Relaxed surfaces of SrPd6As4 (P-6m2)

Miller indices refer to the conventional cell with roughly a = 7.4 Å, c = 4.1 Å. A slab's termination, or an adsorbate's site, needn't be the most stable one. Unless it was free, the lattice is the bulk crystal's, which may come from another functional.

A (10-11) slab with CO added as an adsorbate (12 As, 1 C, 1 O, 18 Pd and 3 Sr atoms), relaxed in RPBE with the first 17 atoms held:
35
Lattice="7.4559 0 0 3.7279 7.6736 0 0 0 25.522" pbc="T T F"
Pd 7.456 1.172 6.836
As 2.364 0.057 7.185
As 5.092 0.057 7.185
As 7.456 3.599 7.319
Pd 2.223 2.534 8.123
Pd 5.232 2.534 8.123
Pd 6.012 5.52 8.532
Pd 8.9 5.52 8.532
As 3.728 4.562 8.965
Pd 3.728 0.405 9.432
Sr 0 0 9.594
Pd 7.456 3.3 9.939
As 2.129 2.155 10.674
As 5.327 2.155 10.674
As 7.456 5.862 10.757
Pd 5.188 4.761 11.465
Pd 9.724 4.761 11.465
Pd 2.259 0.005 11.994
Pd 5.197 0.005 11.994
As 3.728 6.696 12.625
Pd 3.728 2.582 12.789
Sr 7.457 2.247 13.081
Pd 7.457 5.692 13.71
As 5.38 4.435 14.148
As 9.533 4.435 14.15
As 3.728 0.481 14.36
Pd 5.153 7.095 14.829
Pd 9.76 7.094 14.83
Pd 5.318 2.205 15.349
Pd 2.139 2.205 15.35
Pd 3.731 4.713 16.116
As 7.456 1.139 16.215
Sr 7.454 4.445 16.627
C 3.734 4.728 18.01
O 3.74 4.71 19.178

A (20-21) slab (16 As, 24 Pd and 4 Sr atoms), relaxed in RPBE with the first 22 atoms held:
44
Lattice="7.4559 0 0 3.7279 10.5099 0 0 0 24.5573" pbc="T T F"
As 7.456 5.916 10.247
Pd 7.456 3.227 10.326
Pd 3.728 0.287 10.728
Pd 5.971 8.078 10.845
Pd 8.94 8.078 10.845
Sr 0 0 11.096
Pd 2.268 5.112 11.28
Pd 5.188 5.112 11.28
As 2.129 2.391 11.4
As 5.327 2.391 11.4
As 3.728 7.364 11.763
As 7.456 9.188 12.795
Pd 7.456 6.499 12.873
Pd 3.728 3.558 13.276
Pd 2.244 0.84 13.392
Pd 5.212 0.84 13.392
Sr 7.456 3.271 13.644
Pd 5.188 8.383 13.828
Pd 9.724 8.383 13.828
As 2.129 5.662 13.948
As 5.327 5.662 13.948
As 7.456 0.125 14.31
As 7.456 2.727 7.7
Pd 7.456 0.19 8.1
Pd 6.016 4.767 8.424
Pd 8.896 4.767 8.424
Sr 3.728 7.24 8.376
Pd 7.456 7.553 8.394
Pd 2.219 1.911 8.831
Pd 5.237 1.911 8.831
As 5.931 9.691 8.789
As 8.981 9.691 8.789
As 3.728 4.084 9.013
As 3.728 1.962 15.401
Pd 7.456 9.826 15.531
Pd 3.728 6.896 15.636
Pd 2.121 3.89 15.784
Pd 5.335 3.89 15.784
Pd 1.424 1.065 16.211
Pd 6.032 1.065 16.211
Sr 7.456 6.471 16.322
As 5.306 8.955 16.387
As 9.605 8.955 16.387
As 7.456 3.18 16.97

A (20-21) slab (16 As, 24 Pd and 4 Sr atoms), relaxed in RPBE with the first 22 atoms held:
44
Lattice="7.4559 0 0 3.7279 10.5099 0 0 0 24.5573" pbc="T T F"
As 7.456 2.727 6.45
Pd 7.456 0.19 6.85
Sr 3.728 7.24 7.126
Pd 7.456 7.553 7.144
Pd 6.016 4.767 7.174
Pd 8.896 4.767 7.174
As 5.931 9.691 7.539
As 8.981 9.691 7.539
Pd 2.219 1.911 7.581
Pd 5.237 1.911 7.581
As 3.728 4.084 7.763
As 7.456 5.916 8.997
Pd 7.456 3.227 9.076
Pd 3.728 0.287 9.478
Pd 5.971 8.078 9.595
Pd 8.94 8.078 9.595
Sr 0 0 9.846
Pd 2.268 5.112 10.03
Pd 5.188 5.112 10.03
As 2.129 2.391 10.15
As 5.327 2.391 10.15
As 3.728 7.364 10.513
As 7.456 9.138 11.473
Pd 7.456 6.44 11.733
Pd 3.728 3.517 12.037
Pd 2.29 0.793 12.058
Pd 5.166 0.793 12.058
Sr 7.456 3.218 12.394
Pd 5.245 8.449 12.465
Pd 9.667 8.449 12.465
As 2.12 5.56 12.871
As 5.336 5.56 12.871
As 7.456 0.021 12.969
As 3.728 1.83 14.13
Pd 7.456 9.709 14.238
Pd 3.728 6.978 14.295
Pd 2.101 3.699 14.57
Pd 5.355 3.699 14.57
Pd 1.416 0.893 14.914
Pd 6.04 0.893 14.914
As 5.322 8.855 15.127
As 9.59 8.855 15.127
Sr 7.456 6.347 15.165
As 7.456 2.984 15.746

A (20-21) slab with C added as an adsorbate (16 As, 1 C, 24 Pd and 4 Sr atoms), relaxed in RPBE with the first 22 atoms held:
45
Lattice="7.4559 0 0 3.7279 10.5099 0 0 0 24.5573" pbc="T T F"
As 7.456 3.18 6.337
As 5.306 8.955 6.92
As 9.605 8.955 6.92
Sr 7.456 6.471 6.985
Pd 1.424 1.065 7.096
Pd 6.032 1.065 7.096
Pd 2.121 3.89 7.523
Pd 5.335 3.89 7.523
Pd 3.728 6.896 7.671
Pd 7.456 9.826 7.776
As 3.728 1.962 7.906
As 7.456 0.125 8.997
As 2.129 5.662 9.36
As 5.327 5.662 9.36
Pd 5.188 8.383 9.48
Pd 9.724 8.383 9.48
Sr 7.456 3.271 9.664
Pd 2.244 0.84 9.915
Pd 5.212 0.84 9.915
Pd 3.728 3.558 10.032
Pd 7.456 6.499 10.434
As 7.456 9.188 10.513
As 3.728 7.311 11.646
As 2.16 2.397 11.919
As 5.295 2.397 11.919
Pd 2.302 5.076 12.085
Pd 5.154 5.076 12.085
Sr 3.728 10.478 12.205
Pd 3.728 0.311 12.523
Pd 5.984 8.113 12.461
Pd 8.928 8.113 12.461
Pd 7.456 3.219 12.905
As 7.456 5.893 12.934
Pd 2.211 1.774 14.526
Pd 5.245 1.774 14.526
As 3.728 3.956 14.46
As 5.887 9.687 14.501
As 9.024 9.687 14.501
C 7.456 5.925 14.873
Sr 3.728 7.115 14.871
Pd 6.058 4.461 15.173
Pd 8.854 4.461 15.173
Pd 7.456 7.879 15.222
Pd 7.456 0.025 15.273
As 7.456 2.431 15.74

A (20-21) slab with C added as an adsorbate (16 As, 1 C, 24 Pd and 4 Sr atoms), relaxed in RPBE with the first 22 atoms held:
45
Lattice="7.4559 0 0 3.7279 10.5099 0 0 0 24.5573" pbc="T T F"
As 7.456 2.727 6.45
Pd 7.456 0.19 6.85
Sr 3.728 7.24 7.126
Pd 7.456 7.553 7.144
Pd 6.016 4.767 7.174
Pd 8.896 4.767 7.174
As 5.931 9.691 7.539
As 8.981 9.691 7.539
Pd 2.219 1.911 7.581
Pd 5.237 1.911 7.581
As 3.728 4.084 7.763
As 7.456 5.916 8.997
Pd 7.456 3.227 9.076
Pd 3.728 0.287 9.478
Pd 5.971 8.078 9.595
Pd 8.94 8.078 9.595
Sr 0 0 9.846
Pd 2.268 5.112 10.03
Pd 5.188 5.112 10.03
As 2.129 2.391 10.15
As 5.327 2.391 10.15
As 3.728 7.364 10.513
As 7.456 9.197 11.533
Pd 7.456 6.45 11.651
Pd 3.728 3.528 12.044
Pd 2.281 0.825 12.142
Pd 5.175 0.825 12.142
Sr 7.456 3.185 12.498
Pd 5.278 8.326 12.472
Pd 9.634 8.326 12.472
As 2.096 5.623 12.76
As 5.36 5.623 12.76
As 3.728 10.411 12.849
As 3.728 2.007 14.217
Pd 7.456 9.87 14.184
Pd 3.728 6.818 14.355
Pd 2.162 4.021 14.64
Pd 5.294 4.021 14.64
C 3.728 10.182 14.797
Pd 1.421 1.34 15.086
Pd 6.035 1.34 15.086
Sr 7.456 6.553 15.12
As 5.282 8.884 15.079
As 9.629 8.884 15.079
As 7.456 3.355 15.834

A (20-21) slab with C added as an adsorbate (16 As, 1 C, 24 Pd and 4 Sr atoms), relaxed in RPBE with the first 22 atoms held:
45
Lattice="7.4559 0 0 3.7279 10.5099 0 0 0 24.5573" pbc="T T F"
As 7.456 2.727 6.45
Pd 7.456 0.19 6.85
Sr 3.728 7.24 7.126
Pd 7.456 7.553 7.144
Pd 6.016 4.767 7.174
Pd 8.896 4.767 7.174
As 5.931 9.691 7.539
As 8.981 9.691 7.539
Pd 2.219 1.911 7.581
Pd 5.237 1.911 7.581
As 3.728 4.084 7.763
As 7.456 5.916 8.997
Pd 7.456 3.227 9.076
Pd 3.728 0.287 9.478
Pd 5.971 8.078 9.595
Pd 8.94 8.078 9.595
Sr 0 0 9.846
Pd 2.268 5.112 10.03
Pd 5.188 5.112 10.03
As 2.129 2.391 10.15
As 5.327 2.391 10.15
As 3.728 7.364 10.513
As 7.456 9.164 11.466
Pd 7.456 6.421 11.764
Pd 2.295 0.83 12.087
Pd 5.161 0.83 12.087
Pd 3.728 3.514 12.145
Sr 7.456 3.227 12.384
Pd 5.249 8.458 12.432
Pd 9.663 8.458 12.432
As 7.456 0.022 12.944
As 2.143 5.558 12.851
As 5.312 5.558 12.851
As 3.728 1.877 14.216
Pd 7.456 9.681 14.171
Pd 3.728 7.013 14.273
Pd 1.957 3.697 14.595
Pd 5.499 3.697 14.595
Pd 1.432 0.851 14.919
Pd 6.023 0.851 14.919
Sr 7.456 6.457 15.121
As 5.311 8.848 15.122
As 9.601 8.848 15.122
C 7.456 3.838 15.324
As 7.456 2.35 16.426

A (20-21) slab (16 As, 24 Pd and 4 Sr atoms), relaxed in RPBE with the first 22 atoms held:
44
Lattice="7.4559 0 0 3.7279 10.5099 0 0 0 24.5573" pbc="T T F"
As 7.456 3.18 6.337
As 5.306 8.955 6.92
As 9.605 8.955 6.92
Sr 7.456 6.471 6.985
Pd 1.424 1.065 7.096
Pd 6.032 1.065 7.096
Pd 2.121 3.89 7.523
Pd 5.335 3.89 7.523
Pd 3.728 6.896 7.671
Pd 7.456 9.826 7.776
As 3.728 1.962 7.906
As 7.456 0.125 8.997
As 2.129 5.662 9.36
As 5.327 5.662 9.36
Pd 5.188 8.383 9.48
Pd 9.724 8.383 9.48
Sr 7.456 3.271 9.664
Pd 2.244 0.84 9.915
Pd 5.212 0.84 9.915
Pd 3.728 3.558 10.032
Pd 7.456 6.499 10.434
As 7.456 9.188 10.513
As 3.728 7.377 11.596
As 2.159 2.422 11.872
As 5.297 2.422 11.872
Pd 2.292 5.157 11.989
Pd 5.164 5.157 11.989
Sr 7.456 0.013 12.188
Pd 5.947 8.204 12.427
Pd 8.965 8.204 12.427
Pd 3.728 0.357 12.546
Pd 7.456 3.159 12.86
As 7.456 5.972 13.112
As 3.728 4.107 14.24
Pd 2.233 1.926 14.464
Pd 5.223 1.926 14.464
As 5.917 9.75 14.513
As 8.995 9.75 14.513
Pd 6.025 4.744 14.809
Pd 8.887 4.744 14.809
Sr 3.728 7.255 14.917
Pd 7.456 7.67 14.883
Pd 7.456 0.227 15.212
As 7.456 2.746 15.571

A (20-21) slab with CO added as an adsorbate (16 As, 1 C, 1 O, 24 Pd and 4 Sr atoms), relaxed in RPBE with the first 22 atoms held:
46
Lattice="7.4559 0 0 3.7279 10.5099 0 0 0 24.5573" pbc="T T F"
As 7.456 3.18 6.337
As 5.306 8.955 6.92
As 9.605 8.955 6.92
Sr 7.456 6.471 6.985
Pd 1.424 1.065 7.096
Pd 6.032 1.065 7.096
Pd 2.121 3.89 7.523
Pd 5.335 3.89 7.523
Pd 3.728 6.896 7.671
Pd 7.456 9.826 7.776
As 3.728 1.962 7.906
As 7.456 0.125 8.997
As 2.129 5.662 9.36
As 5.327 5.662 9.36
Pd 5.188 8.383 9.48
Pd 9.724 8.383 9.48
Sr 7.456 3.271 9.664
Pd 2.244 0.84 9.915
Pd 5.212 0.84 9.915
Pd 3.728 3.558 10.032
Pd 7.456 6.499 10.434
As 7.456 9.188 10.513
As 3.721 7.359 11.631
As 2.16 2.405 11.885
As 5.291 2.411 11.88
Pd 2.293 5.132 11.955
Pd 5.154 5.094 12.115
Sr 11.158 10.5 12.183
Pd 5.961 8.179 12.425
Pd 8.915 8.115 12.52
Pd 3.775 0.34 12.594
Pd 7.444 3.203 12.879
As 7.504 5.893 12.974
As 3.824 4.122 14.336
Pd 2.245 1.907 14.469
Pd 5.28 2.022 14.498
As 5.9 9.734 14.493
As 8.962 9.721 14.541
Pd 8.953 4.718 14.773
Sr 3.672 7.276 14.943
Pd 7.326 7.5 14.972
Pd 6.102 4.895 15.079
Pd 7.439 0.203 15.187
As 7.524 2.692 15.582
C 6.329 6.43 16.4
O 6.028 6.643 17.526

A (20-21) slab with CO added as an adsorbate (16 As, 1 C, 1 O, 24 Pd and 4 Sr atoms), relaxed in RPBE with the first 22 atoms held:
46
Lattice="7.4559 0 0 3.7279 10.5099 0 0 0 24.5573" pbc="T T F"
As 7.456 3.18 6.337
As 5.306 8.955 6.92
As 9.605 8.955 6.92
Sr 7.456 6.471 6.985
Pd 1.424 1.065 7.096
Pd 6.032 1.065 7.096
Pd 2.121 3.89 7.523
Pd 5.335 3.89 7.523
Pd 3.728 6.896 7.671
Pd 7.456 9.826 7.776
As 3.728 1.962 7.906
As 7.456 0.125 8.997
As 2.129 5.662 9.36
As 5.327 5.662 9.36
Pd 5.188 8.383 9.48
Pd 9.724 8.383 9.48
Sr 7.456 3.271 9.664
Pd 2.244 0.84 9.915
Pd 5.212 0.84 9.915
Pd 3.728 3.558 10.032
Pd 7.456 6.499 10.434
As 7.456 9.188 10.513
As 3.729 7.385 11.658
As 2.162 2.41 11.864
As 5.296 2.41 11.865
Pd 2.289 5.175 11.996
Pd 5.165 5.173 12
Sr 3.729 10.506 12.178
Pd 3.731 0.325 12.533
Pd 5.99 8.136 12.584
Pd 8.925 8.137 12.586
Pd 7.457 3.2 12.811
As 7.457 5.935 13.068
As 3.733 4.085 14.265
Pd 2.222 1.918 14.442
Pd 5.24 1.918 14.444
As 5.915 9.761 14.529
As 9.002 9.76 14.531
Pd 6.025 4.698 14.827
Pd 8.896 4.698 14.824
Sr 3.731 7.241 14.959
Pd 7.459 0.209 15.222
Pd 7.464 7.327 15.175
As 7.46 2.704 15.568
C 7.463 7.413 17.093
O 7.463 7.356 18.249

A (10-10) slab (8 As, 12 Pd and 2 Sr atoms), relaxed in r2SCAN with the first 9 atoms held:
22
Lattice="4.0472 0 0 0 7.3643 0 0 0 26.7931" pbc="T T F"
As 0 3.682 11.03
As 2.024 0 11.312
Pd 0 1.429 12.331
Pd 0 5.935 12.331
Pd 2.024 3.682 12.715
As 2.024 1.597 14.078
As 2.024 5.767 14.078
Pd 0 0 14.806
Sr 0 3.682 15.282
As 2.024 2.404 7.679
As 2.024 4.96 7.679
Pd 0 3.682 8.514
Sr 0 0 8.714
Pd 2.024 2.221 10.185
Pd 2.024 5.143 10.185
Pd 2.024 1.503 16.497
Pd 2.024 5.862 16.497
As 0 0 17.433
As 2.024 3.682 17.943
Pd 0 2.267 18.38
Pd 0 5.097 18.38
Pd 2.024 0 18.837

A (10-10) slab (16 As, 24 Pd and 4 Sr atoms), relaxed in r2SCAN with the first 16 atoms held:
44
Lattice="7.3643 0 0 0 8.0943 0 0 0 28.1554" pbc="T T F"
As 3.682 0 12.392
As 3.682 4.047 12.392
As 0 2.024 12.674
As 0 6.071 12.674
Pd 1.429 0 13.693
Pd 5.935 0 13.693
Pd 1.429 4.047 13.693
Pd 5.935 4.047 13.693
Pd 3.682 2.024 14.078
Pd 3.682 6.071 14.078
As 1.597 2.024 15.44
As 5.767 2.024 15.44
As 1.597 6.071 15.44
As 5.767 6.071 15.44
Pd 0 0 16.168
Pd 0 4.047 16.168
Pd 0 2.024 8.026
As 2.214 2.024 9.037
As 5.15 2.024 9.037
As 2.438 6.071 9.072
As 4.926 6.071 9.072
Pd 3.682 0.07 9.843
Pd 3.682 3.977 9.843
Sr 0 4.1 10.158
Sr 0 8.042 10.158
Pd 2.208 2.024 11.539
Pd 5.156 2.024 11.539
Pd 2.247 6.071 11.569
Pd 5.117 6.071 11.569
Sr 3.682 0.005 16.712
Sr 3.682 4.042 16.712
Pd 1.473 6.071 17.849
Pd 5.892 6.071 17.849
Pd 1.445 2.024 17.947
Pd 5.919 2.024 17.947
As 0 0.038 18.764
As 0 4.009 18.764
As 3.682 2.024 19.317
As 3.682 6.071 19.307
Pd 2.281 4.084 19.676
Pd 5.083 4.084 19.676
Pd 2.281 8.058 19.676
Pd 5.083 8.058 19.676
Pd 0 6.071 20.166

A (20-21) slab (20 As, 30 Pd and 5 Sr atoms), relaxed in r2SCAN with the first 16 atoms held:
55
Lattice="7.3643 0 0 3.6822 10.305 0 0 0 26.8929" pbc="T T F"
As 2.085 2.335 11.346
As 5.279 2.335 11.346
As 3.682 7.225 11.679
As 7.364 8.989 12.71
Pd 7.364 6.357 12.781
Pd 3.682 3.474 13.171
Pd 2.222 0.795 13.3
Pd 5.142 0.795 13.3
Sr 7.364 3.179 13.544
Pd 5.111 8.184 13.731
Pd 9.618 8.184 13.731
As 2.085 5.514 13.851
As 5.279 5.514 13.851
As 7.364 0.099 14.183
As 3.682 1.863 15.214
Pd 7.364 9.536 15.286
As 7.364 2.729 7.685
Pd 7.364 0.271 8.122
Sr 3.682 7.13 8.356
Pd 7.364 7.541 8.442
Pd 5.954 4.669 8.497
Pd 8.774 4.669 8.497
Pd 2.223 1.888 8.82
Pd 5.141 1.888 8.82
As 5.824 9.557 8.775
As 8.904 9.557 8.775
As 3.682 4.046 9.022
As 7.364 5.844 10.16
Pd 7.364 3.068 10.347
Pd 3.682 0.347 10.716
Pd 5.866 8.034 10.845
Pd 8.862 8.034 10.845
Sr 3.682 10.274 11.067
Pd 2.265 5.048 11.278
Pd 5.099 5.048 11.278
Pd 2.258 3.969 15.74
Pd 5.107 3.969 15.74
Pd 3.682 6.639 15.689
Sr 7.364 6.354 16.014
Pd 1.482 1.176 16.128
Pd 5.882 1.176 16.128
As 5.306 8.636 16.506
As 9.422 8.636 16.506
As 7.364 3.218 16.607
As 3.682 4.946 17.816
Pd 3.682 2.367 17.866
Pd 3.682 9.991 17.894
Pd 5.286 6.779 18.137
Pd 9.442 6.779 18.137
Pd 5.969 4.027 18.533
Pd 8.76 4.027 18.533
As 1.582 1.511 18.751
As 5.782 1.511 18.751
Sr 7.364 9.359 18.83
As 7.364 6.099 19.313

A (10-11) slab (16 As, 24 Pd and 4 Sr atoms), relaxed in r2SCAN with the first 16 atoms held:
44
Lattice="7.3643 0 0 3.6822 7.5534 0 0 0 28.7352" pbc="T T F"
As 7.364 5.758 11.923
Pd 5.111 4.66 12.62
Pd 9.618 4.66 12.62
Pd 2.222 0.001 13.18
Pd 5.142 0.001 13.18
As 3.682 6.605 13.782
Pd 3.682 2.57 13.946
Sr 7.364 2.168 14.201
Pd 7.364 5.42 14.534
As 3.682 0.373 15.34
As 2.085 4.269 15.264
As 5.279 4.269 15.264
Pd 5.111 6.828 16.037
Pd 9.618 6.828 16.037
Pd 2.222 2.169 16.597
Pd 5.142 2.169 16.597
Pd 7.364 1.175 8.11
As 2.331 0.076 8.439
As 5.033 0.076 8.439
As 7.364 3.558 8.578
Pd 2.188 2.51 9.372
Pd 5.176 2.51 9.372
Pd 5.948 5.441 9.748
Pd 8.78 5.441 9.748
As 3.682 4.493 10.156
Pd 3.682 0.435 10.64
Sr 3.682 7.526 10.763
Pd 7.364 3.311 11.192
As 2.078 2.127 11.897
As 5.286 2.127 11.897
As 7.364 1.183 17.172
Pd 3.682 4.734 17.336
Sr 7.364 4.294 17.635
Pd 3.682 0.129 18.043
As 5.361 6.428 18.671
As 9.367 6.428 18.671
As 3.682 2.554 18.932
Pd 1.422 1.472 19.366
Pd 5.942 1.472 19.366
Pd 2.105 4.244 19.895
Pd 5.26 4.244 19.895
Pd 3.682 6.629 20.355
As 7.364 3.18 20.733
Sr 7.364 6.569 21.07

A (11-22) slab (24 As, 36 Pd and 6 Sr atoms), relaxed in r2SCAN:
66
Lattice="8.4031 0 0 0 12.7554 0 0 0 26.4079" pbc="T T F"
As 1.173 11.53 7.838
Pd 1.071 1.259 8.137
Pd 4.834 9.845 8.648
Sr 3.077 6.181 8.71
As 3.201 2.205 8.807
As 7.494 2.687 8.844
Pd 7.681 10.372 8.957
Pd 3.284 12.426 8.996
As 6.245 5.002 9.444
Pd 6.235 7.512 9.582
Pd 2.038 9.888 9.574
As 5.751 11.821 9.551
Pd 5.503 1.467 9.856
Pd 1.285 3.394 10.002
As 0.043 8.432 10.313
Pd 4.246 3.834 10.491
As 4.192 8.6 10.533
Sr 0.031 0.093 10.578
Pd 8.333 5.869 10.643
Pd 2.987 1.34 11.413
Pd 7.176 3.385 11.38
Pd 2.166 7.583 11.415
As 2.888 11.583 11.353
As 2.392 5.139 11.561
Pd 6.502 9.69 11.559
Pd 5.282 12.247 12.218
Sr 5.214 6.277 12.263
Pd 1.032 10.149 12.315
As 5.185 2.103 12.358
As 0.98 2.387 12.469
Pd 3.958 9.823 12.91
Pd 8.13 7.614 12.992
As 7.967 5.107 13.189
As 7.561 11.485 13.219
Pd 7.398 1.236 13.415
Pd 3.168 3.445 13.498
As 6.145 8.764 13.939
As 1.94 8.481 14.049
Pd 6.094 3.772 14.093
Sr 1.911 12.654 14.145
Pd 1.844 5.869 14.19
Pd 0.623 3.312 14.849
As 4.733 11.516 14.847
Pd 4.96 1.205 14.992
Pd 4.138 7.718 14.994
Pd 8.353 9.763 15.028
As 4.238 5.206 15.055
Sr 7.094 6.47 15.83
Pd 7.195 12.247 15.765
As 2.933 2.223 15.874
Pd 2.879 10.212 15.916
As 7.082 2.055 16.095
Pd 5.84 9.772 16.405
Pd 1.623 7.844 16.552
Pd 0.89 1.134 16.826
Pd 5.088 3.511 16.833
As 1.374 5.443 16.857
As 0.881 11.38 16.964
Pd 3.841 6.048 17.411
Pd 7.847 3.994 17.451
As 3.924 8.582 17.6
As 8.034 9.065 17.563
Sr 4.048 12.559 17.698
Pd 2.292 3.467 17.76
Pd 6.054 7.636 18.271
As 5.952 5.152 18.569

A (30-31) slab (24 As, 36 Pd and 6 Sr atoms), relaxed in r2SCAN with the first 26 atoms held:
66
Lattice="7.3643 0 0 3.6822 13.7146 0 0 0 26.4223" pbc="T T F"
As 7.364 0.672 11.194
Pd 5.111 12.121 11.155
Pd 9.618 12.121 11.155
Pd 3.682 7.387 11.464
As 5.279 9.517 11.761
As 9.45 9.517 11.761
As 3.682 2.594 11.886
Sr 7.364 7.166 11.886
Pd 2.222 4.778 12.08
Pd 5.142 4.778 12.08
Pd 3.682 0.019 12.437
Pd 1.429 1.989 13.037
Pd 5.935 1.989 13.037
As 7.364 4.255 13.076
Pd 3.682 10.97 13.346
As 5.279 13.1 13.643
As 9.45 13.1 13.643
As 3.682 6.177 13.768
Sr 7.364 10.749 13.768
Pd 5.142 8.361 13.962
Pd 9.587 8.361 13.962
Pd 3.682 3.602 14.319
Pd 5.935 5.572 14.919
Pd 8.793 5.572 14.919
As 7.364 7.838 14.958
Pd 7.364 0.838 15.228
Pd 3.682 0.075 8.044
As 2.411 2.268 7.992
As 4.954 2.268 7.992
Sr 3.682 13.712 7.966
As 7.364 9.222 8.054
Pd 5.958 11.274 8.483
Pd 8.771 11.274 8.483
Pd 7.364 6.93 8.992
Pd 3.682 4.145 9.131
As 3.682 10.761 9.096
Pd 5.136 8.63 9.341
Pd 9.592 8.63 9.341
Sr 7.364 3.663 9.765
As 2.15 6.032 9.801
As 5.215 6.032 9.801
As 7.364 12.624 10.091
Pd 2.214 1.266 10.292
Pd 5.15 1.266 10.292
Pd 7.364 10.01 10.619
As 1.637 3.011 15.616
As 5.727 3.011 15.616
Sr 3.682 0.559 15.679
As 3.682 9.708 15.711
Pd 5.205 11.771 15.718
Pd 9.524 11.771 15.718
Pd 3.682 7.181 16.296
Pd 5.937 9.006 16.71
Pd 8.792 9.006 16.71
Pd 7.364 4.441 16.972
As 7.364 11.154 17.007
As 5.792 6.507 17.336
As 8.936 6.507 17.336
As 3.682 13.39 17.542
Pd 1.537 1.703 17.654
Pd 5.827 1.703 17.654
Sr 3.682 4.157 17.875
Pd 3.682 10.899 17.87
Pd 5.965 12.799 18.225
Pd 8.764 12.799 18.225
As 3.682 1.067 18.887
